Relaxed structures from a DFT study of these cases:
- a 2-atom Cu cluster on β-Si3N4(0001) with 6.0 Si-H and 6.0 NH per nm²
- a single Cu adatom on β-Si3N4(0001) with 6.0 Si-H and 6.0 NH per nm²
- a 3-atom Cu cluster on β-Si3N4(0001) with 6.0 Si-H and 6.0 NH per nm²
- a 4-atom Cu cluster on β-Si3N4(0001) with 6.0 Si-H and 6.0 NH per nm²
- a 5-atom Cu cluster on β-Si3N4(0001) with 6.0 Si-H and 6.0 NH per nm²
- a 6-atom Cu cluster on β-Si3N4(0001) with 6.0 Si-H and 6.0 NH per nm²

They can include metastable forms and reference structures, such as a clean host or a free molecule. Learned potentials proposed many of the starting structures, and made any amorphous part.

A clean slab (H36N60Si45), relaxed in r2SCAN+rVV10 with the first 60 atoms held:
141
Lattice="13.1581 0 0 -6.5791 11.3953 0 0 0 26.7" pbc="T T F"
H 10.907 0.977 2
H 6.859 1.361 2
H 1.971 1.461 2
H 4.328 4.775 2
H 0.28 5.159 2
H 8.55 5.26 2
H -2.251 8.573 2
H 6.859 8.957 2
H 1.971 9.058 2
H 4.547 1.866 2.36
H -0.658 2.726 2.36
H 9.269 3.005 2.36
H -2.032 5.664 2.36
H 5.922 6.525 2.36
H 2.69 6.803 2.36
H 4.547 9.463 2.36
H -0.657 10.323 2.36
H -3.889 10.601 2.36
N 8.772 0 3.197
Si 10.487 0.212 3.197
Si 7.731 1.379 3.197
Si 1.52 2.207 3.197
N -0.204 2.392 3.197
N 4.609 2.426 3.197
N 8.752 2.779 3.197
N 2.193 3.798 3.197
Si 3.908 4.011 3.197
Si 1.152 5.177 3.197
Si 8.099 6.006 3.197
N -1.97 6.225 3.197
N 6.376 6.191 3.197
N 2.173 6.577 3.197
N -4.386 7.597 3.197
Si -2.672 7.809 3.197
Si 7.731 8.975 3.197
Si 1.52 9.804 3.197
N -0.204 9.989 3.197
N 4.609 10.023 3.197
N -4.406 10.375 3.197
N 4.386 0 4.649
N 10.985 1.02 4.649
N 1.97 1.372 4.649
N 6.782 1.406 4.649
Si 5.059 1.591 4.649
Si -1.152 2.42 4.649
Si 9.251 3.586 4.649
N -2.193 3.798 4.649
N 4.406 4.818 4.649
N 0.203 5.205 4.649
N 8.549 5.171 4.649
Si -1.52 5.389 4.649
Si 5.427 6.218 4.649
Si 2.671 7.384 4.649
N 4.386 7.597 4.649
N -2.173 8.617 4.649
N 1.97 8.969 4.649
N 6.782 9.003 4.649
Si 5.059 9.188 4.649
Si -1.152 10.017 4.649
Si -3.908 11.183 4.649
N 8.772 0 6.111
Si 10.488 0.202 6.094
Si 7.74 1.386 6.094
Si 1.509 2.211 6.094
N -0.218 2.393 6.103
N 4.616 2.413 6.103
N 8.76 2.791 6.103
N 2.193 3.798 6.111
Si 3.909 4 6.094
Si 1.16 5.184 6.094
Si 8.088 6.01 6.094
N -1.963 6.212 6.103
N 6.361 6.191 6.103
N 2.181 6.59 6.103
N -4.386 7.597 6.111
Si -2.67 7.798 6.094
Si 7.739 8.982 6.094
Si 1.509 9.808 6.094
N -0.218 9.989 6.103
N 4.616 10.01 6.103
N -4.398 10.388 6.103
N 10.963 1.022 7.533
N 1.982 1.39 7.533
N 6.792 1.387 7.533
N 4.384 4.82 7.533
N 0.213 5.185 7.533
N 8.562 5.189 7.533
N -2.195 8.619 7.533
N 1.982 8.987 7.533
N 6.792 8.983 7.533
Si 5.077 1.59 7.568
Si -1.161 2.405 7.568
Si 9.242 3.601 7.568
Si -1.502 5.389 7.568
Si 5.418 6.204 7.568
Si 2.663 7.4 7.568
Si 5.077 9.187 7.568
Si -1.161 10.002 7.568
Si -3.916 11.198 7.568
N 4.386 0 7.683
N -2.193 3.798 7.683
N 4.386 7.597 7.683
Si 10.475 0.254 9.007
Si 7.701 1.348 9.007
Si 1.561 2.197 9.007
N -0.144 2.363 8.952
N 4.605 2.492 8.952
N 8.698 2.742 8.952
Si 3.896 4.052 9.007
Si 1.122 5.146 9.007
Si 8.14 5.995 9.007
N 6.435 6.161 8.952
N -1.974 6.29 8.952
N 2.119 6.541 8.952
Si -2.683 7.851 9.007
Si 7.701 8.945 9.007
Si 1.561 9.793 9.007
N -0.144 9.96 8.952
N 4.605 10.089 8.952
N -4.46 10.339 8.952
N 8.772 0 9.158
N 2.193 3.798 9.158
N -4.386 7.597 9.158
H 4.557 1.937 9.796
H -0.601 2.682 9.796
H 9.202 2.978 9.796
H -2.023 5.736 9.796
H 5.978 6.481 9.796
H 2.623 6.776 9.796
H 4.557 9.534 9.796
H -0.601 10.279 9.796
H -3.956 10.574 9.796
H 10.945 1.04 10.169
H 2.007 1.396 10.169
H 6.785 1.362 10.169
H 4.366 4.838 10.169
H 0.206 5.161 10.169
H 8.586 5.195 10.169
H -2.213 8.637 10.169
H 2.007 8.993 10.169
H 6.785 8.959 10.169

A slab (CuH36N60Si45, net moment 1 μB), relaxed in r2SCAN+rVV10 with the first 60 atoms held:
142
Lattice="13.1581 0 0 -6.5791 11.3953 0 0 0 26.7" pbc="T T F"
H 10.907 0.976 2
H 6.859 1.36 2
H 1.971 1.461 2
H 4.328 4.775 2
H 0.28 5.159 2
H 8.55 5.26 2
H -2.251 8.573 2
H 6.859 8.957 2
H 1.971 9.058 2
H 4.547 1.866 2.36
H -0.658 2.726 2.36
H 9.269 3.005 2.36
H -2.032 5.664 2.36
H 5.922 6.525 2.36
H 2.69 6.803 2.36
H 4.547 9.463 2.36
H -0.657 10.323 2.36
H -3.889 10.601 2.36
N 8.772 0 3.197
Si 10.487 0.212 3.197
Si 7.731 1.379 3.197
Si 1.52 2.207 3.197
N -0.204 2.392 3.197
N 4.609 2.426 3.197
N 8.752 2.779 3.197
N 2.193 3.798 3.197
Si 3.908 4.011 3.197
Si 1.152 5.177 3.197
Si 8.099 6.006 3.197
N -1.97 6.225 3.197
N 6.376 6.19 3.197
N 2.173 6.577 3.197
N -4.386 7.597 3.197
Si -2.672 7.809 3.197
Si 7.731 8.975 3.197
Si 1.52 9.804 3.197
N -0.204 9.989 3.197
N 4.609 10.023 3.197
N -4.406 10.375 3.197
N 4.386 0 4.649
N 10.985 1.02 4.649
N 1.97 1.372 4.649
N 6.782 1.406 4.649
Si 5.059 1.591 4.649
Si -1.152 2.42 4.649
Si 9.251 3.586 4.649
N -2.193 3.798 4.649
N 4.406 4.818 4.649
N 0.203 5.205 4.649
N 8.549 5.171 4.649
Si -1.52 5.39 4.649
Si 5.427 6.218 4.649
Si 2.672 7.384 4.649
N 4.386 7.597 4.649
N -2.173 8.617 4.649
N 1.97 8.969 4.649
N 6.782 9.003 4.649
Si 5.059 9.188 4.649
Si -1.152 10.017 4.649
Si -3.908 11.183 4.649
N 8.772 0 6.111
Si 10.489 0.202 6.096
Si 7.739 1.386 6.096
Si 1.507 2.211 6.094
N -0.219 2.393 6.106
N 4.616 2.412 6.106
N 8.76 2.792 6.105
N 2.193 3.799 6.129
Si 3.91 3.998 6.094
Si 1.161 5.186 6.094
Si 8.089 6.01 6.096
N -1.962 6.212 6.104
N 6.36 6.19 6.104
N 2.182 6.59 6.106
N -4.386 7.597 6.11
Si -2.67 7.8 6.095
Si 7.739 8.982 6.096
Si 1.509 9.808 6.096
N -0.219 9.989 6.105
N 4.617 10.01 6.105
N -4.4 10.389 6.104
N 10.963 1.021 7.536
N 1.985 1.392 7.531
N 6.792 1.387 7.536
N 4.381 4.822 7.531
N 0.212 5.182 7.531
N 8.563 5.19 7.535
N -2.197 8.619 7.535
N 1.982 8.988 7.535
N 6.792 8.982 7.535
Si 5.078 1.588 7.57
Si -1.164 2.405 7.57
Si 9.24 3.601 7.571
Si -1.507 5.388 7.57
Si 5.42 6.208 7.57
Si 2.664 7.402 7.57
Si 5.077 9.19 7.571
Si -1.159 10.001 7.571
Si -3.913 11.194 7.57
N 4.387 -0.001 7.683
N 10.964 3.798 7.683
N 4.386 7.598 7.683
Si 10.475 0.255 9.013
Si 7.7 1.348 9.013
Si 1.552 2.167 9.012
N -0.145 2.365 8.955
N 4.604 2.491 8.955
N 8.694 2.744 8.956
Si 3.927 4.059 9.012
Si 1.1 5.169 9.011
Si 8.142 5.995 9.011
N 6.435 6.159 8.954
N -1.972 6.292 8.954
N 2.119 6.54 8.955
Si -2.683 7.853 9.011
Si 7.699 8.944 9.011
Si 1.562 9.793 9.013
N -0.144 9.957 8.956
N 4.607 10.09 8.956
N -4.463 10.341 8.954
N 8.772 0 9.158
N 2.193 3.799 9.209
N -4.386 7.597 9.157
H 4.577 1.955 9.814
H -0.596 2.657 9.813
H 9.184 2.993 9.806
H -2.009 5.743 9.804
H 5.978 6.467 9.803
H 2.597 6.785 9.814
H 4.577 9.542 9.806
H -0.605 10.254 9.807
H -3.969 10.583 9.804
H 10.946 1.043 10.175
H 2.014 1.367 10.166
H 6.782 1.361 10.175
H 4.388 4.859 10.167
H 0.176 5.169 10.166
H 8.587 5.194 10.175
H -2.213 8.638 10.175
H 2.009 8.991 10.175
H 6.784 8.958 10.175
Cu 2.192 3.803 11.293

A slab (CuH36N60Si45, net moment 1 μB), relaxed in r2SCAN+rVV10 with the first 60 atoms held:
142
Lattice="13.1581 0 0 -6.5791 11.3953 0 0 0 26.7" pbc="T T F"
H 10.907 0.976 2
H 6.859 1.36 2
H 1.971 1.461 2
H 4.328 4.775 2
H 0.28 5.159 2
H 8.55 5.26 2
H -2.251 8.573 2
H 6.859 8.957 2
H 1.971 9.058 2
H 4.547 1.866 2.36
H -0.658 2.726 2.36
H 9.269 3.005 2.36
H -2.032 5.664 2.36
H 5.922 6.525 2.36
H 2.69 6.803 2.36
H 4.547 9.463 2.36
H -0.657 10.323 2.36
H -3.889 10.601 2.36
N 8.772 0 3.197
Si 10.487 0.212 3.197
Si 7.731 1.379 3.197
Si 1.52 2.207 3.197
N -0.204 2.392 3.197
N 4.609 2.426 3.197
N 8.752 2.779 3.197
N 2.193 3.798 3.197
Si 3.908 4.011 3.197
Si 1.152 5.177 3.197
Si 8.099 6.006 3.197
N -1.97 6.225 3.197
N 6.376 6.19 3.197
N 2.173 6.577 3.197
N -4.386 7.597 3.197
Si -2.672 7.809 3.197
Si 7.731 8.975 3.197
Si 1.52 9.804 3.197
N -0.204 9.989 3.197
N 4.609 10.023 3.197
N -4.406 10.375 3.197
N 4.386 0 4.649
N 10.985 1.02 4.649
N 1.97 1.372 4.649
N 6.782 1.406 4.649
Si 5.059 1.591 4.649
Si -1.152 2.42 4.649
Si 9.251 3.586 4.649
N -2.193 3.798 4.649
N 4.406 4.818 4.649
N 0.203 5.205 4.649
N 8.549 5.171 4.649
Si -1.52 5.39 4.649
Si 5.427 6.218 4.649
Si 2.672 7.384 4.649
N 4.386 7.597 4.649
N -2.173 8.617 4.649
N 1.97 8.969 4.649
N 6.782 9.003 4.649
Si 5.059 9.188 4.649
Si -1.152 10.017 4.649
Si -3.908 11.183 4.649
N 8.773 -0.001 6.111
Si 10.489 0.202 6.095
Si 7.74 1.385 6.095
Si 1.508 2.213 6.094
N -0.218 2.391 6.104
N 4.616 2.414 6.104
N 8.759 2.792 6.104
N 2.192 3.799 6.11
Si 3.907 4 6.094
Si 1.16 5.185 6.096
Si 8.089 6.009 6.095
N -1.962 6.212 6.105
N 6.362 6.191 6.104
N 2.18 6.59 6.104
N -4.386 7.597 6.113
Si -2.669 7.798 6.095
Si 7.74 8.982 6.091
Si 1.51 9.807 6.095
N -0.219 9.987 6.104
N 4.62 10.012 6.103
N -4.401 10.389 6.104
N 10.965 1.02 7.535
N 1.981 1.391 7.533
N 6.792 1.388 7.533
N 4.381 4.82 7.532
N 0.215 5.19 7.536
N 8.571 5.191 7.533
N -2.197 8.618 7.537
N 1.981 8.986 7.534
N 6.79 8.985 7.536
Si 5.078 1.593 7.569
Si -1.159 2.404 7.57
Si 9.245 3.6 7.568
Si -1.5 5.388 7.569
Si 5.415 6.201 7.567
Si 2.663 7.399 7.571
Si 5.068 9.187 7.57
Si -1.16 10.002 7.57
Si -3.912 11.206 7.563
N 4.387 0.001 7.681
N -2.191 3.797 7.683
N 4.386 7.596 7.677
N 6.435 6.141 8.947
Si 10.473 0.254 9.01
Si 7.7 1.348 9.008
Si 1.563 2.198 9.01
N -0.143 2.36 8.954
N 4.605 2.492 8.952
N 8.697 2.744 8.953
Si 3.896 4.053 9.01
Si 1.126 5.151 9.012
Si 8.138 5.985 9.011
N -1.975 6.288 8.955
N 2.126 6.542 8.958
Si -2.677 7.847 9.011
Si 7.727 8.943 8.977
Si 1.561 9.792 9.011
N -0.146 9.958 8.954
N 4.597 10.086 8.952
N -4.453 10.341 8.951
N 8.77 0 9.157
N 2.193 3.799 9.158
N 8.77 7.593 9.166
H 4.578 1.946 9.803
H -0.601 2.671 9.801
H 9.201 2.978 9.798
H -2.005 5.737 9.804
H 5.952 6.345 9.824
H 2.646 6.772 9.797
H 4.471 9.503 9.78
H -0.601 10.275 9.8
H -3.935 10.56 9.793
H 10.943 1.045 10.17
H 2.01 1.393 10.169
H 6.783 1.364 10.17
H 4.367 4.84 10.172
H 0.205 5.162 10.172
H 8.585 5.193 10.177
H -2.216 8.635 10.176
H 2.01 8.992 10.172
H 6.8 9.033 10.202
Cu 5.778 8.147 11.188

A slab (CuH36N60Si45, net moment 1 μB), relaxed in r2SCAN+rVV10 with the first 60 atoms held:
142
Lattice="13.1581 0 0 -6.5791 11.3953 0 0 0 26.7" pbc="T T F"
H 10.907 0.976 2
H 6.859 1.36 2
H 1.971 1.461 2
H 4.328 4.775 2
H 0.28 5.159 2
H 8.55 5.26 2
H -2.251 8.573 2
H 6.859 8.957 2
H 1.971 9.058 2
H 4.547 1.866 2.36
H -0.658 2.726 2.36
H 9.269 3.005 2.36
H -2.032 5.664 2.36
H 5.922 6.525 2.36
H 2.69 6.803 2.36
H 4.547 9.463 2.36
H -0.657 10.323 2.36
H -3.889 10.601 2.36
N 8.772 0 3.197
Si 10.487 0.212 3.197
Si 7.731 1.379 3.197
Si 1.52 2.207 3.197
N -0.204 2.392 3.197
N 4.609 2.426 3.197
N 8.752 2.779 3.197
N 2.193 3.798 3.197
Si 3.908 4.011 3.197
Si 1.152 5.177 3.197
Si 8.099 6.006 3.197
N -1.97 6.225 3.197
N 6.376 6.19 3.197
N 2.173 6.577 3.197
N -4.386 7.597 3.197
Si -2.672 7.809 3.197
Si 7.731 8.975 3.197
Si 1.52 9.804 3.197
N -0.204 9.989 3.197
N 4.609 10.023 3.197
N -4.406 10.375 3.197
N 4.386 0 4.649
N 10.985 1.02 4.649
N 1.97 1.372 4.649
N 6.782 1.406 4.649
Si 5.059 1.591 4.649
Si -1.152 2.42 4.649
Si 9.251 3.586 4.649
N -2.193 3.798 4.649
N 4.406 4.818 4.649
N 0.203 5.205 4.649
N 8.549 5.171 4.649
Si -1.52 5.39 4.649
Si 5.427 6.218 4.649
Si 2.672 7.384 4.649
N 4.386 7.597 4.649
N -2.173 8.617 4.649
N 1.97 8.969 4.649
N 6.782 9.003 4.649
Si 5.059 9.188 4.649
Si -1.152 10.017 4.649
Si -3.908 11.183 4.649
N 8.772 -0.001 6.114
Si 10.487 0.2 6.092
Si 7.74 1.385 6.093
Si 1.509 2.214 6.087
N -0.218 2.392 6.103
N 4.614 2.413 6.104
N 8.759 2.791 6.103
N 2.192 3.799 6.118
Si 3.91 4 6.094
Si 1.16 5.186 6.094
Si 8.088 6.011 6.093
N -1.961 6.213 6.103
N 6.361 6.192 6.103
N 2.181 6.59 6.104
N -4.386 7.598 6.113
Si -2.67 7.799 6.094
Si 7.739 8.982 6.094
Si 1.509 9.808 6.094
N -0.218 9.989 6.103
N 4.617 10.011 6.103
N -4.4 10.389 6.103
N 10.961 1.021 7.53
N 1.982 1.389 7.527
N 6.793 1.383 7.53
N 4.38 4.825 7.531
N 0.214 5.183 7.535
N 8.562 5.191 7.531
N -2.195 8.619 7.532
N 1.982 8.988 7.532
N 6.793 8.988 7.533
Si 5.08 1.589 7.566
Si -1.171 2.406 7.561
Si 9.239 3.603 7.567
Si -1.503 5.39 7.567
Si 5.418 6.206 7.567
Si 2.665 7.402 7.567
Si 5.078 9.189 7.568
Si -1.16 10.002 7.567
Si -3.912 11.193 7.567
N 4.387 -0.001 7.677
N 10.963 3.8 7.678
N 4.387 7.599 7.679
N -0.151 2.369 8.946
N 4.615 2.496 8.947
N 8.697 2.743 8.948
N 6.434 6.163 8.949
N 4.606 10.091 8.95
Si 10.474 0.254 9.006
Si 7.701 1.348 9.006
Si 1.545 2.212 8.972
Si 3.911 4.054 9.009
Si 1.12 5.156 9.009
Si 8.14 5.998 9.005
N -1.972 6.29 8.951
N 2.122 6.541 8.951
Si -2.682 7.851 9.006
Si 7.703 8.947 9.008
Si 1.56 9.795 9.006
N -0.145 9.962 8.951
N -4.458 10.344 8.955
N 8.772 0 9.152
N 2.196 3.797 9.155
N -4.385 7.599 9.152
H 4.648 1.984 9.824
H -0.599 2.689 9.795
H 9.18 2.994 9.801
H -2.019 5.739 9.797
H 5.977 6.47 9.798
H 2.615 6.785 9.8
H 4.572 9.542 9.799
H -0.601 10.28 9.796
H -3.927 10.554 9.792
H 10.946 1.042 10.164
H 1.947 1.302 10.152
H 6.786 1.363 10.166
H 4.367 4.844 10.168
H 0.212 5.157 10.174
H 8.585 5.198 10.165
H -2.213 8.637 10.165
H 2.007 8.994 10.165
H 6.786 8.96 10.166
Cu 2.598 2.187 11.38

A slab (CuH36N60Si45, net moment 1 μB), relaxed in r2SCAN+rVV10 with the first 60 atoms held:
142
Lattice="13.1581 0 0 -6.5791 11.3953 0 0 0 26.7" pbc="T T F"
H 10.907 0.976 2
H 6.859 1.36 2
H 1.971 1.461 2
H 4.328 4.775 2
H 0.28 5.159 2
H 8.55 5.26 2
H -2.251 8.573 2
H 6.859 8.957 2
H 1.971 9.058 2
H 4.547 1.866 2.36
H -0.658 2.726 2.36
H 9.269 3.005 2.36
H -2.032 5.664 2.36
H 5.922 6.525 2.36
H 2.69 6.803 2.36
H 4.547 9.463 2.36
H -0.657 10.323 2.36
H -3.889 10.601 2.36
N 8.772 0 3.197
Si 10.487 0.212 3.197
Si 7.731 1.379 3.197
Si 1.52 2.207 3.197
N -0.204 2.392 3.197
N 4.609 2.426 3.197
N 8.752 2.779 3.197
N 2.193 3.798 3.197
Si 3.908 4.011 3.197
Si 1.152 5.177 3.197
Si 8.099 6.006 3.197
N -1.97 6.225 3.197
N 6.376 6.19 3.197
N 2.173 6.577 3.197
N -4.386 7.597 3.197
Si -2.672 7.809 3.197
Si 7.731 8.975 3.197
Si 1.52 9.804 3.197
N -0.204 9.989 3.197
N 4.609 10.023 3.197
N -4.406 10.375 3.197
N 4.386 0 4.649
N 10.985 1.02 4.649
N 1.97 1.372 4.649
N 6.782 1.406 4.649
Si 5.059 1.591 4.649
Si -1.152 2.42 4.649
Si 9.251 3.586 4.649
N -2.193 3.798 4.649
N 4.406 4.818 4.649
N 0.203 5.205 4.649
N 8.549 5.171 4.649
Si -1.52 5.39 4.649
Si 5.427 6.218 4.649
Si 2.672 7.384 4.649
N 4.386 7.597 4.649
N -2.173 8.617 4.649
N 1.97 8.969 4.649
N 6.782 9.003 4.649
Si 5.059 9.188 4.649
Si -1.152 10.017 4.649
Si -3.908 11.183 4.649
Si 10.492 0.202 6.097
Si 7.741 1.385 6.095
Si 1.509 2.211 6.092
N -0.218 2.393 6.104
N 4.619 2.419 6.105
N 8.761 2.79 6.104
N 2.191 3.799 6.107
Si 3.906 4.003 6.094
Si 1.156 5.181 6.091
Si 8.091 6.011 6.094
N -1.964 6.213 6.103
N 6.363 6.186 6.1
N 2.182 6.586 6.108
N -4.387 7.6 6.109
Si -2.671 7.8 6.094
Si 7.738 8.985 6.096
Si 1.508 9.808 6.095
N -0.218 9.991 6.103
N 4.614 10.009 6.103
N -4.399 10.39 6.104
N 2.195 11.393 6.116
N 10.972 1.016 7.54
N 1.989 1.396 7.531
N 6.793 1.387 7.534
N 4.365 4.838 7.536
N 0.204 5.172 7.527
N 8.567 5.195 7.532
N -2.194 8.62 7.531
N 1.971 8.983 7.544
N 6.791 8.988 7.535
Si 5.079 1.59 7.566
Si -1.161 2.406 7.571
Si 9.238 3.606 7.569
Si -1.512 5.387 7.567
Si 5.428 6.207 7.567
Si 2.673 7.409 7.559
Si 5.078 9.191 7.57
Si -1.164 10.005 7.565
Si -3.916 11.199 7.569
N 4.386 0.003 7.676
N 10.961 3.797 7.683
N 4.388 7.595 7.654
N 6.435 6.166 8.949
Si 10.485 0.245 9.016
Si 7.7 1.363 9.011
Si 1.571 2.206 9.001
N -0.134 2.38 8.95
N 4.61 2.493 8.951
N 8.691 2.756 8.955
Si 3.914 4.056 9.012
Si 1.11 5.126 9
Si 8.136 6 9.01
N -1.965 6.297 8.953
N 2.089 6.591 9.017
Si -2.687 7.855 9.006
Si 7.696 8.949 9.017
Si 1.559 9.826 9.007
N -0.148 9.967 8.95
N 4.583 10.068 8.957
N -4.461 10.344 8.952
N 2.207 3.815 9.136
N 8.775 0.018 9.159
N -4.386 7.601 9.152
H 1.559 7.283 9.55
H 4.599 1.954 9.807
H -0.601 2.634 9.811
H 9.181 3.004 9.804
H -2.051 5.735 9.79
H 5.958 6.486 9.8
H 4.506 9.483 9.787
H -0.607 10.275 9.797
H -3.971 10.59 9.802
H 10.959 1.035 10.173
H 2.021 1.424 10.171
H 6.782 1.369 10.171
H 4.394 4.852 10.221
H 0.206 5.186 10.164
H 8.592 5.2 10.167
H -2.212 8.643 10.165
H 1.987 9.01 10.169
H 6.783 8.966 10.176
Cu 3.649 6.475 10.373

A clean slab (H36N60Si45), relaxed in PBEsol with the first 60 atoms held:
141
Lattice="13.1581 0 0 -6.5791 11.3953 0 0 0 26.7" pbc="T T F"
H 10.907 0.977 2
H 6.859 1.361 2
H 1.971 1.461 2
H 4.328 4.775 2
H 0.28 5.159 2
H 8.55 5.26 2
H -2.251 8.573 2
H 6.859 8.957 2
H 1.971 9.058 2
H 4.547 1.866 2.36
H -0.657 2.726 2.36
H 9.269 3.005 2.36
H -2.032 5.664 2.36
H 5.922 6.525 2.36
H 2.69 6.803 2.36
H 4.547 9.463 2.36
H -0.657 10.323 2.36
H -3.889 10.602 2.36
N 8.772 0 3.197
Si 10.487 0.212 3.197
Si 7.731 1.379 3.197
Si 1.52 2.207 3.197
N -0.204 2.392 3.197
N 4.609 2.426 3.197
N 8.752 2.779 3.197
N 2.193 3.798 3.197
Si 3.908 4.011 3.197
Si 1.152 5.177 3.197
Si 8.099 6.006 3.197
N -1.97 6.225 3.197
N 6.376 6.191 3.197
N 2.173 6.577 3.197
N -4.386 7.597 3.197
Si -2.672 7.809 3.197
Si 7.731 8.975 3.197
Si 1.52 9.804 3.197
N -0.204 9.989 3.197
N 4.609 10.023 3.197
N -4.406 10.376 3.197
N 4.386 0 4.649
N 10.985 1.02 4.649
N 1.97 1.372 4.649
N 6.782 1.406 4.649
Si 5.059 1.591 4.649
Si -1.152 2.42 4.649
Si 9.251 3.586 4.649
N -2.193 3.798 4.649
N 4.406 4.818 4.649
N 0.203 5.205 4.649
N 8.549 5.171 4.649
Si -1.52 5.389 4.649
Si 5.427 6.218 4.649
Si 2.672 7.384 4.649
N 4.386 7.597 4.649
N -2.173 8.617 4.649
N 1.97 8.969 4.649
N 6.782 9.003 4.649
Si 5.059 9.188 4.649
Si -1.152 10.017 4.649
Si -3.908 11.183 4.649
N 8.772 0 6.123
Si 10.489 0.207 6.101
Si 7.735 1.383 6.101
Si 1.514 2.208 6.101
N -0.216 2.395 6.109
N 4.613 2.414 6.109
N 8.761 2.788 6.109
N 2.193 3.798 6.123
Si 3.91 4.005 6.101
Si 1.156 5.182 6.101
Si 8.093 6.007 6.101
N -1.966 6.212 6.109
N 6.363 6.193 6.109
N 2.182 6.587 6.109
N -4.386 7.597 6.123
Si -2.669 7.804 6.101
Si 7.735 8.98 6.101
Si 1.514 9.805 6.101
N -0.216 9.992 6.109
N 4.613 10.011 6.109
N -4.397 10.385 6.109
N 10.968 1.026 7.544
N 1.983 1.384 7.544
N 6.786 1.389 7.544
N 4.389 4.824 7.544
N 0.207 5.187 7.544
N 8.563 5.183 7.544
N -2.191 8.622 7.544
N 1.983 8.981 7.544
N 6.786 8.986 7.544
Si 5.067 1.596 7.581
Si -1.151 2.411 7.581
Si 9.242 3.59 7.581
Si -1.512 5.395 7.581
Si 5.428 6.209 7.581
Si 2.663 7.388 7.581
Si 5.067 9.193 7.581
Si -1.151 10.008 7.581
Si -3.916 11.187 7.581
N 4.386 0 7.704
N -2.193 3.798 7.704
N 4.386 7.597 7.704
Si 10.476 0.268 9.026
Si 7.689 1.342 9.026
Si 1.573 2.189 9.026
N -0.139 2.366 8.975
N 4.599 2.495 8.975
N 8.698 2.736 8.975
Si 3.897 4.066 9.026
Si 1.11 5.14 9.026
Si 8.152 5.988 9.026
N 6.44 6.165 8.975
N -1.98 6.293 8.975
N 2.119 6.534 8.975
Si -2.682 7.864 9.026
Si 7.689 8.939 9.026
Si 1.573 9.786 9.026
N -0.139 9.963 8.975
N 4.599 10.092 8.975
N -4.46 10.332 8.975
N 8.772 0 9.194
N 2.193 3.798 9.194
N -4.386 7.597 9.194
H 4.528 1.923 9.818
H -0.599 2.714 9.818
H 9.229 2.96 9.818
H -2.051 5.721 9.818
H 5.98 6.512 9.818
H 2.65 6.759 9.818
H 4.528 9.52 9.818
H -0.599 10.311 9.818
H -3.929 10.557 9.818
H 10.961 1.07 10.188
H 2.025 1.368 10.188
H 6.751 1.36 10.188
H 4.381 4.868 10.188
H 0.172 5.159 10.188
H 8.604 5.167 10.188
H -2.198 8.667 10.188
H 2.025 8.965 10.188
H 6.751 8.957 10.188
